Relaxed structures: Au(111) on ZrSiO4(101) (zircon structure)

The metal film is strained to fit the substrate, and the learned potential PET-MAD placed it. DFT then relaxed the substrate's upper half and the film's two nearest planes, with the rest of the film rigid.

The substrate's slab alone (32 O, 8 Si and 8 Zr atoms), relaxed in r2SCAN+rVV10:
48
Lattice="5.5476 0 0 2.3219 10.616 0 0 0 28.0542" pbc="T T F"
O 4.968 -0.001 5.5
O 1.8 3.21 5.5
O 3.356 5.307 5.5
O 5.735 8.518 5.5
Zr 0.808 1.458 5.588
Zr 4.743 6.766 5.588
O 4.733 2.661 5.89
O 3.12 7.969 5.89
Si 2.102 4.612 6.243
Si 6.037 9.92 6.243
O 2.374 0.297 6.271
O 6.309 5.605 6.271
Si 4.793 2.615 7.475
Si 3.18 7.923 7.475
O 0.576 1.629 7.636
O 4.511 6.937 7.636
O 2.226 4.519 7.909
O 6.161 9.827 7.909
O 3.516 2.037 8.271
O 4.976 4.005 8.271
O 1.903 7.345 8.271
O 3.363 9.313 8.271
Zr 2.096 0.502 8.592
Zr 6.031 5.811 8.592
Zr 3.175 3.815 9.66
Zr 7.11 9.123 9.66
O 0.327 0.288 9.989
O 1.787 2.258 9.989
O 4.261 5.596 9.989
O 5.722 7.566 9.989
O 1.461 5.085 10.377
O 5.396 10.393 10.377
O 4.717 2.672 10.63
O 3.104 7.98 10.63
Si 0.501 1.685 10.777
Si 4.436 6.993 10.777
O 2.923 4.001 12.004
O 6.858 9.309 12.004
Si 1.589 4.991 12.053
Si 5.523 10.299 12.053
O 0.568 1.635 12.363
O 4.503 6.943 12.363
Zr 4.494 2.837 12.671
Zr 2.881 8.145 12.671
O 3.501 1.086 12.787
O 5.88 4.296 12.787
O 1.888 6.394 12.787
O 4.267 9.604 12.787

The strained film alone (32 Au atoms), relaxed in r2SCAN+rVV10:
32
Lattice="5.5476 0 0 2.3219 10.616 0 0 0 28.0542" pbc="T T F"
Au 2.019 1.219 15.117
Au 4.793 1.219 15.117
Au 3.293 3.873 15.117
Au 6.067 3.873 15.117
Au 1.793 6.527 15.117
Au 4.567 6.527 15.117
Au 3.067 9.181 15.117
Au 5.841 9.181 15.117
Au 0.63 2.169 17.474
Au 3.403 2.169 17.474
Au 1.904 4.823 17.474
Au 4.677 4.823 17.474
Au 3.178 7.477 17.474
Au 5.951 7.477 17.474
Au 4.451 10.131 17.474
Au 7.225 10.131 17.474
Au 0.724 0.44 19.805
Au 3.498 0.44 19.805
Au 1.998 3.094 19.805
Au 4.772 3.094 19.805
Au 3.272 5.748 19.805
Au 6.046 5.748 19.805
Au 4.546 8.402 19.805
Au 7.32 8.402 19.805
Au 2.073 1.325 22.173
Au 4.847 1.325 22.173
Au 3.347 3.979 22.173
Au 6.121 3.979 22.173
Au 1.847 6.633 22.173
Au 4.621 6.633 22.173
Au 3.121 9.287 22.173
Au 5.895 9.287 22.173
